Relaxed structures from a DFT study of the reaction N-AlMe(OiPr)* + NH3 → N-Al(NH2)(OiPr)* + CH4 (co-reactant's ligand exchange; following N-H* + AlMe2(OiPr) → N-AlMe(OiPr)* + CH4; the grafted Al is bonded to one N and one NH2 of the surface) on AlN(10-10), with one NH2 on each top Al and one H on each top N

They can include metastable forms and reference structures, such as a clean host or a free molecule. Learned potentials proposed many of the starting structures, and made any amorphous part.

A slab (Al49C4H48N61O), relaxed in r2SCAN+rVV10 with the first 72 atoms held:
163
Lattice="10.556 0 0 -4.6852 8.7729 0 0 0 32.5" pbc="T T F"
H 1.182 0.505 6
H 3.919 1.971 6
H 6.657 3.428 6
H -1.161 4.895 6
H 1.577 6.352 6
H 4.315 7.818 6
H 2.739 0.37 6.476
H 5.476 1.83 6.475
H 8.215 3.294 6.476
H 0.396 4.754 6.476
H 3.135 6.218 6.476
H 5.872 7.679 6.476
N 1.778 0.233 6.77
N 4.515 1.695 6.77
N 7.253 3.156 6.771
N -0.566 4.62 6.77
N 2.173 6.081 6.771
N 4.91 7.544 6.77
H 8.093 1.277 7.665
H 0.274 2.738 7.665
H 3.012 4.201 7.665
H 5.75 5.662 7.665
H -2.068 7.125 7.665
H 0.67 8.586 7.665
Al 1.391 0.721 8.49
Al 4.128 2.183 8.49
Al 6.866 3.645 8.49
Al -0.952 5.107 8.49
Al 1.786 6.569 8.49
Al 4.524 8.031 8.49
N 8.298 0.921 8.607
N 0.48 2.384 8.607
N 3.218 3.846 8.607
N 5.956 5.308 8.607
N -1.863 6.77 8.607
N 0.875 8.232 8.607
N 3.023 0.95 9.423
N 5.761 2.412 9.423
N -2.057 3.875 9.423
N 0.681 5.337 9.423
N 3.418 6.799 9.423
N -4.4 8.261 9.423
Al 6.633 0.752 9.457
Al 9.371 2.214 9.457
Al 1.553 3.676 9.457
Al 4.29 5.138 9.457
Al 7.028 6.6 9.457
Al -0.79 8.062 9.457
Al 0.003 0.001 11.213
N 6.924 0.212 11.232
Al 2.741 1.463 11.213
N -0.894 1.674 11.232
Al 5.479 2.925 11.213
N 1.843 3.136 11.232
Al -2.339 4.387 11.213
N 4.581 4.598 11.232
Al 0.398 5.849 11.213
N -3.237 6.06 11.232
Al 3.136 7.311 11.213
N -0.499 7.522 11.232
Al 5.278 0.001 12.131
N 1.648 0.213 12.116
Al 8.016 1.463 12.131
N 4.386 1.676 12.116
Al 0.198 2.925 12.131
N 7.124 3.138 12.116
Al 2.936 4.387 12.131
N -0.694 4.6 12.116
Al 5.673 5.849 12.131
N 2.043 6.062 12.116
Al -2.145 7.311 12.131
N 4.781 7.524 12.116
Al 1.373 0.735 13.906
N 8.296 0.943 13.919
Al 4.108 2.192 13.908
N 0.475 2.407 13.916
Al 6.843 3.656 13.907
N 3.213 3.867 13.921
Al -0.97 5.118 13.911
N 5.951 5.331 13.918
Al 1.766 6.579 13.907
N -1.867 6.79 13.919
Al 4.503 8.041 13.908
N 0.87 8.252 13.917
Al 6.647 0.734 14.81
N 3.014 0.942 14.809
Al -1.168 2.197 14.815
N 5.754 2.407 14.805
Al 1.567 3.653 14.82
N -2.067 3.868 14.806
Al 4.309 5.115 14.82
N 0.679 5.333 14.815
Al -3.513 6.578 14.818
N 3.411 6.788 14.809
Al -0.778 8.042 14.814
N -4.403 8.254 14.803
Al -0.001 0.031 16.572
N 6.923 0.204 16.596
Al 2.763 1.497 16.599
N -0.881 1.681 16.604
Al 5.442 2.923 16.598
N 1.835 3.131 16.607
Al 8.189 4.406 16.582
N 4.59 4.602 16.609
Al 0.397 5.869 16.6
N 7.309 6.063 16.612
Al 3.119 7.32 16.589
N -0.499 7.521 16.605
N 1.667 0.194 17.434
N 7.129 3.107 17.42
N -0.699 4.587 17.418
N 4.792 7.527 17.415
Al 5.26 0.036 17.458
Al 8.035 1.434 17.51
N 4.379 1.687 17.481
Al 0.2 2.929 17.539
Al 2.964 4.333 17.519
Al 5.665 5.847 17.54
N 2.066 6.021 17.468
Al -2.131 7.277 17.531
H 1.513 0.474 18.403
H 6.949 3.323 18.407
H -0.859 4.977 18.357
H 4.571 7.862 18.36
H 1.991 6.317 18.455
N 3.283 3.665 19.239
N -1.857 6.675 19.241
N 8.292 0.914 19.255
N 0.386 2.679 19.33
N 5.713 5.5 19.327
N 0.622 8.695 19.31
Al 4.289 1.858 19.439
H -2.544 5.995 19.547
H 9.189 1.256 19.595
H 2.378 3.577 19.701
H 5.854 4.574 19.725
H 0.164 7.886 19.715
H 1.557 8.691 19.699
H 3.83 4.34 19.767
H 7.594 1.35 19.852
H 0.905 1.996 19.858
H -0.173 3.22 19.977
H 6.062 6.196 19.972
H -1.701 7.295 20.023
O 5.755 2.642 20.131
H 2.234 0.363 20.343
H 3.843 6.277 20.272
H 3.264 7.791 20.281
N 2.987 6.814 20.408
C 2.97 1.072 20.742
H 8.244 2.797 21.106
H 2.396 1.818 21.303
H 7.43 4.342 21.378
H 2.7 6.693 21.373
H 3.532 0.496 21.489
C 6.107 2.639 21.501
C 7.472 3.295 21.692
H 6.175 1.593 21.856
H 4.999 4.411 22.044
H 4.085 2.905 22.252
C 5.068 3.363 22.354
H 7.768 3.27 22.742
H 5.349 3.339 23.409

A slab (Al49C4H48N61O), relaxed in r2SCAN+rVV10 with the first 72 atoms held:
163
Lattice="10.556 0 0 -4.6852 8.7729 0 0 0 32.5" pbc="T T F"
H 1.182 0.505 6
H 3.919 1.971 6
H 6.657 3.428 6
H -1.161 4.895 6
H 1.577 6.352 6
H 4.315 7.818 6
H 2.739 0.37 6.476
H 5.476 1.83 6.475
H 8.215 3.294 6.476
H 0.396 4.754 6.476
H 3.135 6.218 6.476
H 5.872 7.679 6.476
N 1.778 0.233 6.77
N 4.515 1.695 6.77
N 7.253 3.156 6.771
N -0.566 4.62 6.77
N 2.173 6.081 6.771
N 4.91 7.544 6.77
H 8.093 1.277 7.665
H 0.274 2.738 7.665
H 3.012 4.201 7.665
H 5.75 5.662 7.665
H -2.068 7.125 7.665
H 0.67 8.586 7.665
Al 1.391 0.721 8.49
Al 4.128 2.183 8.49
Al 6.866 3.645 8.49
Al -0.952 5.107 8.49
Al 1.786 6.569 8.49
Al 4.524 8.031 8.49
N 8.298 0.921 8.607
N 0.48 2.384 8.607
N 3.218 3.846 8.607
N 5.956 5.308 8.607
N -1.863 6.77 8.607
N 0.875 8.232 8.607
N 3.023 0.95 9.423
N 5.761 2.412 9.423
N -2.057 3.875 9.423
N 0.681 5.337 9.423
N 3.418 6.799 9.423
N -4.4 8.261 9.423
Al 6.633 0.752 9.457
Al 9.371 2.214 9.457
Al 1.553 3.676 9.457
Al 4.29 5.138 9.457
Al 7.028 6.6 9.457
Al -0.79 8.062 9.457
Al 0.003 0.001 11.213
N 6.924 0.212 11.232
Al 2.741 1.463 11.213
N -0.894 1.674 11.232
Al 5.479 2.925 11.213
N 1.843 3.136 11.232
Al -2.339 4.387 11.213
N 4.581 4.598 11.232
Al 0.398 5.849 11.213
N -3.237 6.06 11.232
Al 3.136 7.311 11.213
N -0.499 7.522 11.232
Al 5.278 0.001 12.131
N 1.648 0.213 12.116
Al 8.016 1.463 12.131
N 4.386 1.676 12.116
Al 0.198 2.925 12.131
N 7.124 3.138 12.116
Al 2.936 4.387 12.131
N -0.694 4.6 12.116
Al 5.673 5.849 12.131
N 2.043 6.062 12.116
Al -2.145 7.311 12.131
N 4.781 7.524 12.116
Al 1.378 0.735 13.91
N 8.292 0.944 13.921
Al 4.108 2.193 13.912
N 0.477 2.405 13.915
Al 6.842 3.653 13.912
N 3.215 3.867 13.918
Al -0.975 5.117 13.907
N 5.952 5.328 13.916
Al 1.764 6.58 13.902
N -1.865 6.794 13.921
Al 4.504 8.044 13.903
N 0.87 8.254 13.919
Al 6.642 0.735 14.82
N 3.021 0.949 14.828
Al -1.17 2.197 14.817
N 5.747 2.406 14.821
Al 1.568 3.65 14.813
N 8.487 3.867 14.807
Al 4.312 5.112 14.817
N 0.674 5.329 14.8
Al -3.513 6.577 14.816
N 3.412 6.787 14.795
Al -0.775 8.047 14.823
N -4.4 8.254 14.794
Al -0.005 0.031 16.561
N 6.911 0.219 16.606
Al 2.774 1.485 16.628
N -0.879 1.681 16.599
Al 5.453 2.91 16.62
N 1.855 3.128 16.598
Al 8.198 4.402 16.59
N 4.591 4.591 16.612
Al 0.378 5.876 16.573
N 7.307 6.056 16.605
Al 3.114 7.343 16.56
N -0.501 7.538 16.616
N 1.659 0.185 17.431
N 7.138 3.11 17.436
N -0.678 4.577 17.411
N 2.055 6.039 17.407
N 4.781 7.53 17.385
Al 8.042 1.433 17.527
Al 0.213 2.915 17.535
Al 2.937 4.379 17.476
Al 5.66 5.866 17.527
Al -2.134 7.267 17.527
Al 5.282 0.004 17.553
N 4.385 1.686 17.589
H -0.899 4.975 18.339
H 1.832 6.392 18.346
H 4.55 7.895 18.323
H 1.493 0.447 18.403
H 6.957 3.308 18.428
N 8.397 0.851 19.23
N -1.844 6.641 19.214
N 0.989 8.14 19.247
N 0.401 2.567 19.309
N 3.272 3.917 19.27
N 5.684 5.616 19.328
Al 4.198 2.228 19.423
H 1.949 8.325 19.525
H 9.255 1.289 19.569
H 3.929 4.643 19.597
H 1.004 1.883 19.741
H -2.649 6.339 19.747
H 2.424 3.983 19.833
H 5.997 4.779 19.8
H -1.165 7.062 19.829
H 7.682 1.088 19.908
H 0.382 3.367 19.934
H 5.709 6.403 19.962
H 0.412 8.435 20.026
O 5.782 2.697 20.05
H 2.583 0.269 20.263
H 0.877 6.201 20.398
C 3.185 1.078 20.687
H 8.294 2.984 20.752
N 0.759 5.344 20.941
H -0.237 5.267 21.121
H 2.507 1.697 21.286
H 7.484 4.461 21.294
H 3.85 0.596 21.416
C 6.234 2.698 21.393
C 7.592 3.389 21.482
H 6.357 1.652 21.728
H 1.208 5.496 21.838
H 5.097 4.421 22.021
H 4.27 2.881 22.314
C 5.239 3.381 22.327
H 8.019 3.264 22.48
H 5.609 3.376 23.355

A slab (Al49C4H48N61O), relaxed in r2SCAN+rVV10 with the first 72 atoms held:
163
Lattice="10.556 0 0 -4.6852 8.7729 0 0 0 32.5" pbc="T T F"
H 1.182 0.505 6
H 3.919 1.971 6
H 6.657 3.428 6
H -1.161 4.895 6
H 1.577 6.352 6
H 4.315 7.818 6
H 2.739 0.37 6.476
H 5.476 1.83 6.475
H 8.215 3.294 6.476
H 0.396 4.754 6.476
H 3.135 6.218 6.476
H 5.872 7.679 6.476
N 1.778 0.233 6.77
N 4.515 1.695 6.77
N 7.253 3.156 6.771
N -0.566 4.62 6.77
N 2.173 6.081 6.771
N 4.91 7.544 6.77
H 8.093 1.277 7.665
H 0.274 2.738 7.665
H 3.012 4.201 7.665
H 5.75 5.662 7.665
H -2.068 7.125 7.665
H 0.67 8.586 7.665
Al 1.391 0.721 8.49
Al 4.128 2.183 8.49
Al 6.866 3.645 8.49
Al -0.952 5.107 8.49
Al 1.786 6.569 8.49
Al 4.524 8.031 8.49
N 8.298 0.921 8.607
N 0.48 2.384 8.607
N 3.218 3.846 8.607
N 5.956 5.308 8.607
N -1.863 6.77 8.607
N 0.875 8.232 8.607
N 3.023 0.95 9.423
N 5.761 2.412 9.423
N -2.057 3.875 9.423
N 0.681 5.337 9.423
N 3.418 6.799 9.423
N -4.4 8.261 9.423
Al 6.633 0.752 9.457
Al 9.371 2.214 9.457
Al 1.553 3.676 9.457
Al 4.29 5.138 9.457
Al 7.028 6.6 9.457
Al -0.79 8.062 9.457
Al 0.003 0.001 11.213
N 6.924 0.212 11.232
Al 2.741 1.463 11.213
N -0.894 1.674 11.232
Al 5.479 2.925 11.213
N 1.843 3.136 11.232
Al -2.339 4.387 11.213
N 4.581 4.598 11.232
Al 0.398 5.849 11.213
N -3.237 6.06 11.232
Al 3.136 7.311 11.213
N -0.499 7.522 11.232
Al 5.278 0.001 12.131
N 1.648 0.213 12.116
Al 8.016 1.463 12.131
N 4.386 1.676 12.116
Al 0.198 2.925 12.131
N 7.124 3.138 12.116
Al 2.936 4.387 12.131
N -0.694 4.6 12.116
Al 5.673 5.849 12.131
N 2.043 6.062 12.116
Al -2.145 7.311 12.131
N 4.781 7.524 12.116
Al 1.373 0.735 13.906
N 8.296 0.943 13.918
Al 4.108 2.192 13.909
N 0.476 2.407 13.916
Al 6.843 3.656 13.907
N 3.213 3.867 13.921
Al -0.97 5.118 13.91
N 5.951 5.331 13.918
Al 1.766 6.579 13.907
N -1.867 6.79 13.919
Al 4.503 8.041 13.908
N 0.87 8.253 13.917
Al 6.647 0.734 14.81
N 3.014 0.943 14.809
Al -1.168 2.197 14.815
N 5.754 2.407 14.806
Al 1.567 3.653 14.82
N -2.066 3.868 14.806
Al 4.309 5.115 14.82
N 0.679 5.332 14.815
Al -3.513 6.578 14.819
N 3.411 6.788 14.809
Al -0.778 8.042 14.814
N -4.403 8.254 14.803
Al -0.001 0.031 16.572
N 6.924 0.204 16.596
Al 2.764 1.496 16.6
N -0.881 1.681 16.603
Al 5.442 2.923 16.599
N 1.835 3.131 16.607
Al 8.189 4.405 16.582
N 4.591 4.603 16.608
Al 0.397 5.87 16.599
N 7.31 6.063 16.611
Al 3.119 7.32 16.589
N -0.499 7.521 16.605
N 1.667 0.194 17.434
N 7.129 3.107 17.42
N -0.7 4.587 17.418
N 4.792 7.527 17.416
Al 5.261 0.035 17.459
Al 8.035 1.434 17.51
N 4.379 1.688 17.482
Al 0.201 2.929 17.538
Al 2.964 4.334 17.518
Al 5.667 5.847 17.539
N 2.066 6.021 17.466
Al -2.131 7.277 17.532
H 1.506 0.474 18.403
H 6.95 3.325 18.407
H -0.851 4.975 18.359
H 4.572 7.86 18.362
H 1.992 6.316 18.453
N 3.285 3.668 19.238
N -1.855 6.683 19.243
N 8.282 0.919 19.257
N 0.389 2.669 19.327
N 5.719 5.497 19.326
N 0.618 8.693 19.311
Al 4.286 1.856 19.44
H -2.526 5.986 19.547
H 9.183 1.247 19.601
H 2.383 3.595 19.71
H 5.862 4.571 19.722
H 0.163 7.879 19.712
H 1.551 8.699 19.706
H 7.586 1.366 19.848
H 0.955 2.016 19.847
H 3.843 4.342 19.755
H -0.198 3.168 19.981
H 6.069 6.193 19.971
H -1.726 7.311 20.024
O 5.749 2.634 20.144
H 2.222 0.372 20.348
H 3.861 6.277 20.258
H 3.26 7.783 20.273
N 2.998 6.802 20.396
C 2.965 1.075 20.745
H 8.207 2.689 21.243
H 2.399 1.822 21.312
H 7.463 4.289 21.362
H 2.714 6.675 21.361
H 3.526 0.493 21.488
C 6.047 2.668 21.528
C 7.433 3.266 21.748
H 6.048 1.636 21.924
H 5.014 4.513 21.975
H 4.01 3.066 22.174
C 5.011 3.472 22.311
H 7.674 3.3 22.813
H 5.24 3.46 23.379

A slab (Al49C4H48N61O), relaxed in r2SCAN+rVV10 with the first 72 atoms held:
163
Lattice="10.556 0 0 -4.6852 8.7729 0 0 0 32.5" pbc="T T F"
H 1.182 0.505 6
H 3.92 1.971 6
H 6.657 3.428 6
H -1.161 4.895 6
H 1.577 6.352 6
H 4.315 7.818 6
H 2.739 0.37 6.476
H 5.476 1.83 6.475
H 8.215 3.294 6.476
H 0.396 4.754 6.476
H 3.135 6.218 6.476
H 5.872 7.679 6.476
N 1.778 0.233 6.77
N 4.515 1.695 6.77
N 7.253 3.156 6.77
N -0.566 4.62 6.77
N 2.173 6.081 6.771
N 4.91 7.544 6.77
H 8.093 1.277 7.665
H 0.274 2.738 7.665
H 3.012 4.201 7.665
H 5.75 5.662 7.665
H -2.068 7.125 7.665
H 0.67 8.586 7.665
Al 1.391 0.721 8.49
Al 4.128 2.183 8.49
Al 6.866 3.645 8.49
Al -0.952 5.107 8.49
Al 1.786 6.569 8.49
Al 4.524 8.031 8.49
N 8.298 0.921 8.608
N 0.48 2.384 8.607
N 3.218 3.846 8.607
N 5.956 5.308 8.607
N -1.863 6.77 8.607
N 0.875 8.232 8.607
N 3.023 0.95 9.423
N 5.761 2.412 9.423
N -2.057 3.875 9.423
N 0.681 5.337 9.423
N 3.418 6.799 9.423
N -4.4 8.261 9.423
Al 6.633 0.752 9.457
Al 9.371 2.214 9.457
Al 1.553 3.676 9.457
Al 4.29 5.138 9.457
Al 7.028 6.6 9.457
Al -0.79 8.062 9.457
Al 0.003 0.001 11.213
N 6.924 0.212 11.232
Al 2.741 1.463 11.213
N -0.894 1.674 11.232
Al 5.479 2.925 11.213
N 1.844 3.136 11.232
Al -2.339 4.387 11.213
N 4.581 4.598 11.232
Al 0.398 5.849 11.213
N -3.237 6.06 11.232
Al 3.136 7.311 11.213
N -0.499 7.522 11.232
Al 5.278 0.001 12.131
N 1.648 0.214 12.116
Al 8.016 1.463 12.131
N 4.386 1.676 12.116
Al 0.198 2.925 12.131
N 7.124 3.138 12.116
Al 2.936 4.387 12.131
N -0.694 4.6 12.116
Al 5.673 5.849 12.131
N 2.043 6.062 12.116
Al -2.145 7.311 12.131
N 4.781 7.524 12.116
Al 1.377 0.735 13.911
N 8.293 0.944 13.922
Al 4.108 2.193 13.912
N 0.477 2.405 13.919
Al 6.841 3.653 13.91
N 3.213 3.866 13.918
Al -0.973 5.117 13.907
N 5.952 5.329 13.914
Al 1.765 6.58 13.903
N -1.865 6.794 13.919
Al 4.505 8.044 13.904
N 0.869 8.254 13.919
Al 6.642 0.734 14.818
N 3.019 0.949 14.829
Al -1.168 2.196 14.818
N 5.748 2.405 14.819
Al 1.57 3.649 14.822
N 8.487 3.864 14.802
Al 4.31 5.115 14.811
N 0.677 5.327 14.8
Al -3.513 6.579 14.814
N 3.413 6.791 14.797
Al -0.777 8.046 14.823
N -4.401 8.256 14.801
Al 0 0.025 16.572
N 6.913 0.219 16.606
Al 2.774 1.483 16.63
N -0.876 1.679 16.608
Al 5.45 2.916 16.615
N 1.854 3.128 16.617
Al 8.194 4.409 16.579
N 4.588 4.594 16.596
Al 0.383 5.877 16.573
N 7.308 6.06 16.597
Al 3.114 7.34 16.567
N -0.502 7.536 16.611
N 1.663 0.183 17.444
N 7.137 3.113 17.431
N -0.686 4.582 17.397
N 2.058 6.038 17.415
N 4.78 7.524 17.4
Al 5.276 0.004 17.542
Al 8.039 1.436 17.515
Al 0.206 2.933 17.534
Al 2.953 4.386 17.484
Al 5.671 5.852 17.529
Al -2.128 7.26 17.54
N 4.389 1.689 17.578
H -0.924 4.999 18.317
H 1.826 6.422 18.345
H 4.571 7.855 18.349
H 1.505 0.439 18.42
H 6.969 3.329 18.42
N -1.852 6.586 19.203
N 0.971 8.149 19.226
N 8.329 0.904 19.259
N 0.44 2.707 19.337
N 3.198 3.846 19.273
N 5.838 5.584 19.309
Al 4.202 2.189 19.422
H 9.218 1.261 19.599
H 2.249 3.669 19.631
H 1.855 8.484 19.591
H 5.966 4.655 19.693
H -2.699 6.302 19.69
H 0.866 1.946 19.846
H 3.615 4.595 19.826
H 7.621 1.311 19.866
H 5.184 6.068 19.918
H -1.146 6.887 19.855
H -0.201 3.178 19.963
H 0.294 8.234 19.971
O 5.769 2.647 20.105
H 2.594 0.202 20.236
H 3.619 7.8 20.593
C 3.157 1.039 20.662
H 2.437 6.756 20.963
N 3.441 6.89 21.023
H 2.45 1.643 21.242
H 8.223 2.773 21.155
H 7.463 4.363 21.3
H 3.822 0.586 21.409
C 6.076 2.717 21.491
C 7.455 3.339 21.682
H 6.096 1.691 21.899
H 5.007 4.551 21.899
H 3.672 6.974 22.006
H 4.04 3.088 22.166
C 5.036 3.521 22.266
H 7.718 3.365 22.742
H 5.286 3.545 23.33

A slab (Al49C3H44N61O), relaxed in r2SCAN+rVV10 with the first 72 atoms held:
158
Lattice="10.556 0 0 -4.6852 8.7729 0 0 0 32.5" pbc="T T F"
H 1.182 0.505 6
H 3.919 1.971 6
H 6.657 3.428 6
H -1.161 4.895 6
H 1.577 6.352 6
H 4.315 7.818 6
H 2.739 0.37 6.476
H 5.476 1.83 6.475
H 8.215 3.294 6.476
H 0.396 4.754 6.476
H 3.135 6.218 6.476
H 5.872 7.679 6.476
N 1.778 0.233 6.77
N 4.515 1.695 6.77
N 7.253 3.156 6.771
N -0.566 4.62 6.77
N 2.173 6.081 6.771
N 4.91 7.544 6.77
H 8.093 1.277 7.665
H 0.274 2.738 7.665
H 3.012 4.201 7.665
H 5.75 5.662 7.665
H -2.068 7.125 7.665
H 0.67 8.586 7.665
Al 1.391 0.721 8.49
Al 4.128 2.183 8.49
Al 6.866 3.645 8.49
Al -0.952 5.107 8.49
Al 1.786 6.569 8.49
Al 4.524 8.031 8.49
N 8.298 0.921 8.607
N 0.48 2.384 8.607
N 3.218 3.846 8.607
N 5.956 5.308 8.607
N -1.863 6.77 8.607
N 0.875 8.232 8.607
N 3.023 0.95 9.423
N 5.761 2.412 9.423
N -2.057 3.875 9.423
N 0.681 5.337 9.423
N 3.418 6.799 9.423
N -4.4 8.261 9.423
Al 6.633 0.752 9.457
Al 9.371 2.214 9.457
Al 1.553 3.676 9.457
Al 4.29 5.138 9.457
Al 7.028 6.6 9.457
Al -0.79 8.062 9.457
Al 0.003 0.001 11.213
N 6.924 0.212 11.232
Al 2.741 1.463 11.213
N -0.894 1.674 11.232
Al 5.479 2.925 11.213
N 1.843 3.136 11.232
Al -2.339 4.387 11.213
N 4.581 4.598 11.232
Al 0.398 5.849 11.213
N -3.237 6.06 11.232
Al 3.136 7.311 11.213
N -0.499 7.522 11.232
Al 5.278 0.001 12.131
N 1.648 0.213 12.116
Al 8.016 1.463 12.131
N 4.386 1.676 12.116
Al 0.198 2.925 12.131
N 7.124 3.138 12.116
Al 2.936 4.387 12.131
N -0.694 4.6 12.116
Al 5.673 5.849 12.131
N 2.043 6.062 12.116
Al -2.145 7.311 12.131
N 4.781 7.524 12.116
Al 1.372 0.734 13.907
N 8.296 0.942 13.919
Al 4.109 2.193 13.908
N 0.475 2.407 13.917
Al 6.845 3.656 13.907
N 3.213 3.866 13.92
Al -0.972 5.117 13.91
N 5.951 5.331 13.916
Al 1.765 6.579 13.905
N -1.868 6.79 13.919
Al 4.505 8.041 13.909
N 0.87 8.252 13.916
Al 6.646 0.734 14.81
N 3.015 0.945 14.808
Al -1.169 2.195 14.818
N 5.756 2.407 14.805
Al 1.568 3.651 14.821
N -2.066 3.868 14.811
Al 4.309 5.114 14.818
N 0.678 5.329 14.812
Al 7.041 6.578 14.818
N 3.409 6.787 14.807
Al -0.778 8.043 14.813
N -4.402 8.257 14.807
Al 0.003 0.033 16.583
N 6.92 0.204 16.597
Al 2.762 1.494 16.599
N -0.885 1.682 16.607
Al 5.449 2.923 16.596
N 1.837 3.134 16.611
Al 8.186 4.404 16.589
N 4.591 4.599 16.605
Al 0.391 5.867 16.589
N 7.306 6.057 16.605
Al 3.125 7.327 16.582
N -0.495 7.519 16.602
N 1.672 0.197 17.431
N 7.132 3.103 17.431
N -0.7 4.594 17.43
N 4.792 7.526 17.41
Al 5.26 0.033 17.465
Al 8.036 1.427 17.521
N 4.384 1.688 17.48
Al 0.199 2.926 17.541
Al 2.974 4.329 17.523
Al 5.663 5.85 17.543
N 2.068 6.02 17.463
Al -2.138 7.277 17.521
H 1.597 0.457 18.421
H 6.943 3.319 18.417
H -0.848 4.962 18.378
H 1.902 6.344 18.419
H 4.551 7.854 18.355
N 8.298 0.831 19.237
N 0.424 2.678 19.332
N 3.259 3.668 19.256
N 5.702 5.5 19.316
N -1.881 6.758 19.263
N 0.61 8.649 19.319
Al 4.292 1.881 19.41
H -2.562 6.058 19.549
H 9.206 1.085 19.615
H 2.33 3.543 19.669
H 5.821 4.587 19.742
H 0.065 7.871 19.683
H 0.899 1.897 19.767
H 3.772 4.359 19.8
H 1.522 8.618 19.763
H 7.617 1.191 19.895
H -1.99 7.518 19.928
H -0.261 3.043 19.979
H 5.82 6.225 20.008
O 5.757 2.635 20.1
N 2.969 1.096 20.448
H 3.268 0.338 21.049
H 2.419 1.713 21.034
H 8.236 2.868 20.961
H 7.398 4.367 21.378
C 6.141 2.611 21.461
C 7.489 3.306 21.624
H 6.248 1.561 21.791
H 4.979 4.329 22.065
H 4.133 2.783 22.263
C 5.099 3.28 22.353
H 7.847 3.224 22.653
H 5.407 3.248 23.401

A slab (Al49C3H44N61O), relaxed in r2SCAN+rVV10 with the first 72 atoms held:
158
Lattice="10.556 0 0 -4.6852 8.7729 0 0 0 32.5" pbc="T T F"
H 1.182 0.505 6
H 3.919 1.971 6
H 6.657 3.428 6
H -1.161 4.895 6
H 1.577 6.352 6
H 4.315 7.818 6
H 2.739 0.37 6.476
H 5.476 1.83 6.475
H 8.215 3.294 6.476
H 0.396 4.754 6.476
H 3.135 6.218 6.476
H 5.872 7.679 6.476
N 1.778 0.233 6.77
N 4.515 1.695 6.77
N 7.253 3.156 6.771
N -0.566 4.62 6.77
N 2.173 6.081 6.771
N 4.91 7.544 6.77
H 8.093 1.277 7.665
H 0.274 2.738 7.665
H 3.012 4.201 7.665
H 5.75 5.662 7.665
H -2.068 7.125 7.665
H 0.67 8.586 7.665
Al 1.391 0.721 8.49
Al 4.128 2.183 8.49
Al 6.866 3.645 8.49
Al -0.952 5.107 8.49
Al 1.786 6.569 8.49
Al 4.524 8.031 8.49
N 8.298 0.921 8.607
N 0.48 2.384 8.607
N 3.218 3.846 8.607
N 5.956 5.308 8.607
N -1.863 6.77 8.607
N 0.875 8.232 8.607
N 3.023 0.95 9.423
N 5.761 2.412 9.423
N -2.057 3.875 9.423
N 0.681 5.337 9.423
N 3.418 6.799 9.423
N -4.4 8.261 9.423
Al 6.633 0.752 9.457
Al 9.371 2.214 9.457
Al 1.553 3.676 9.457
Al 4.29 5.138 9.457
Al 7.028 6.6 9.457
Al -0.79 8.062 9.457
Al 0.003 0.001 11.213
N 6.924 0.212 11.232
Al 2.741 1.463 11.213
N -0.894 1.674 11.232
Al 5.479 2.925 11.213
N 1.843 3.136 11.232
Al -2.339 4.387 11.213
N 4.581 4.598 11.232
Al 0.398 5.849 11.213
N -3.237 6.06 11.232
Al 3.136 7.311 11.213
N -0.499 7.522 11.232
Al 5.278 0.001 12.131
N 1.648 0.213 12.116
Al 8.016 1.463 12.131
N 4.386 1.676 12.116
Al 0.198 2.925 12.131
N 7.124 3.138 12.116
Al 2.936 4.387 12.131
N -0.694 4.6 12.116
Al 5.673 5.849 12.131
N 2.043 6.062 12.116
Al -2.145 7.311 12.131
N 4.781 7.524 12.116
Al 1.376 0.734 13.909
N 8.293 0.944 13.921
Al 4.108 2.193 13.91
N 0.476 2.405 13.917
Al 6.842 3.653 13.909
N 3.215 3.866 13.92
Al -0.975 5.117 13.906
N 5.952 5.329 13.917
Al 1.766 6.579 13.901
N -1.866 6.793 13.921
Al 4.505 8.044 13.904
N 0.871 8.253 13.918
Al 6.644 0.734 14.818
N 3.019 0.948 14.819
Al -1.169 2.197 14.819
N 5.749 2.406 14.817
Al 1.569 3.647 14.818
N 8.485 3.867 14.805
Al 4.313 5.113 14.817
N 0.676 5.325 14.798
Al -3.515 6.581 14.818
N 3.413 6.787 14.796
Al -0.775 8.048 14.82
N -4.402 8.258 14.801
Al 0 0.033 16.574
N 6.92 0.219 16.604
Al 2.77 1.474 16.618
N -0.878 1.687 16.607
Al 5.452 2.908 16.612
N 1.854 3.123 16.61
Al 8.185 4.407 16.582
N 4.592 4.589 16.611
Al 0.381 5.88 16.566
N 7.303 6.061 16.608
Al 3.118 7.34 16.564
N -0.498 7.537 16.608
N 1.661 0.182 17.434
N 7.134 3.11 17.438
N -0.693 4.586 17.394
N 2.056 6.035 17.41
N 4.783 7.526 17.394
Al 8.044 1.435 17.526
Al 0.211 2.932 17.54
Al 2.943 4.379 17.478
Al 5.66 5.859 17.535
Al -2.128 7.271 17.53
Al 0.604 8.771 17.547
N 4.389 1.674 17.557
H -0.885 4.962 18.331
H 1.821 6.403 18.345
H 4.549 7.876 18.334
H 1.551 0.467 18.413
H 6.955 3.325 18.425
N 8.397 0.867 19.233
N 0.994 8.138 19.229
N 0.479 2.719 19.327
N 3.229 3.865 19.269
N 5.702 5.579 19.329
N -1.809 6.779 19.251
Al 4.153 2.175 19.374
H 1.95 8.295 19.534
H 9.297 1.173 19.59
H 2.307 3.793 19.707
H 3.791 4.599 19.708
H -0.892 6.758 19.675
H 1.114 2.057 19.766
H 5.934 4.709 19.791
H -2.482 6.266 19.802
H 7.704 1.1 19.932
H -0.21 3.024 20.001
H 5.788 6.348 19.979
H 0.397 8.349 20.019
H 2.943 0.05 20.073
O 5.694 2.631 20.095
N 3.013 1.051 20.245
H 8.146 2.9 20.941
H 2.754 1.211 21.209
C 6.068 2.583 21.458
H 7.301 4.362 21.469
C 7.407 3.287 21.644
H 6.183 1.528 21.76
H 4.876 4.273 22.08
H 4.052 2.716 22.266
C 5.014 3.224 22.356
H 7.784 3.146 22.659
H 5.318 3.183 23.405
